Relaxed crystal structures

Mn2PtGa (I-4m2), relaxed in r2SCAN:
{"group": "I-4m2", "cell": {"a": 4.01, "c": 7.22}, "sites": [["Ga", "2a", 0, 0, 0], ["Mn", "2b", 0, 0, 0.5], ["Mn", "2c", 0, 0.5, 0.25], ["Pt", "2d", 0, 0.5, 0.75]]}

Mn2PtGa (P4/mmm), relaxed in r2SCAN:
{"group": "P4/mmm", "cell": {"a": 3.911, "c": 3.858}, "sites": [["Pt", "1a", 0, 0, 0], ["Ga", "1c", 0.5, 0.5, 0], ["Mn", "2e", 0, 0.5, 0.5]]}

Mn5Pt2Ga (I4/mmm), relaxed in r2SCAN:
{"group": "I4/mmm", "cell": {"a": 5.388, "c": 7.971}, "sites": [["Ga", "2a", 0, 0, 0], ["Mn", "2b", 0, 0, 0.5], ["Pt", "4c", 0, 0.5, 0], ["Mn", "8f", 0.25, 0.25, 0.25]]}

MnPtBe (P63/mmc), relaxed in r2SCAN:
{"group": "P6_3/mmc", "cell": {"a": 4.076, "c": 5.297}, "sites": [["Mn", "2a", 0, 0, 0], ["Pt", "2c", "1/3", "2/3", 0.25], ["Be", "2d", "1/3", "2/3", 0.75]]}

MnPtGe (P63/mmc), relaxed in r2SCAN:
{"group": "P6_3/mmc", "cell": {"a": 4.297, "c": 5.84}, "sites": [["Mn", "2a", 0, 0, 0], ["Pt", "2c", "1/3", "2/3", 0.25], ["Ge", "2d", "1/3", "2/3", 0.75]]}

MnPtBe (Cmcm), relaxed in r2SCAN:
{"group": "Cmcm", "cell": {"a": 3.848, "b": 10.177, "c": 3.789}, "sites": [["Mn", "4c", 0, 0.0918, 0.25], ["Pt", "4c", 0, 0.3888, 0.25], ["Be", "4c", 0, 0.7478, 0.25]]}

Mn2PtGa (I4/mmm), relaxed in r2SCAN:
{"group": "I4/mmm", "cell": {"a": 3.892, "c": 7.697}, "sites": [["Pt", "2a", 0, 0, 0], ["Ga", "2b", 0, 0, 0.5], ["Mn", "4d", 0, 0.5, 0.25]]}

MnPtBe (P4/nmm), relaxed in r2SCAN:
{"group": "P4/nmm", "origin": 2, "cell": {"a": 3.772, "c": 5.803}, "sites": [["Be", "2a", 0.75, 0.25, 0], ["Mn", "2c", 0.25, 0.25, 0.3274], ["Pt", "2c", 0.25, 0.25, 0.7733]]}
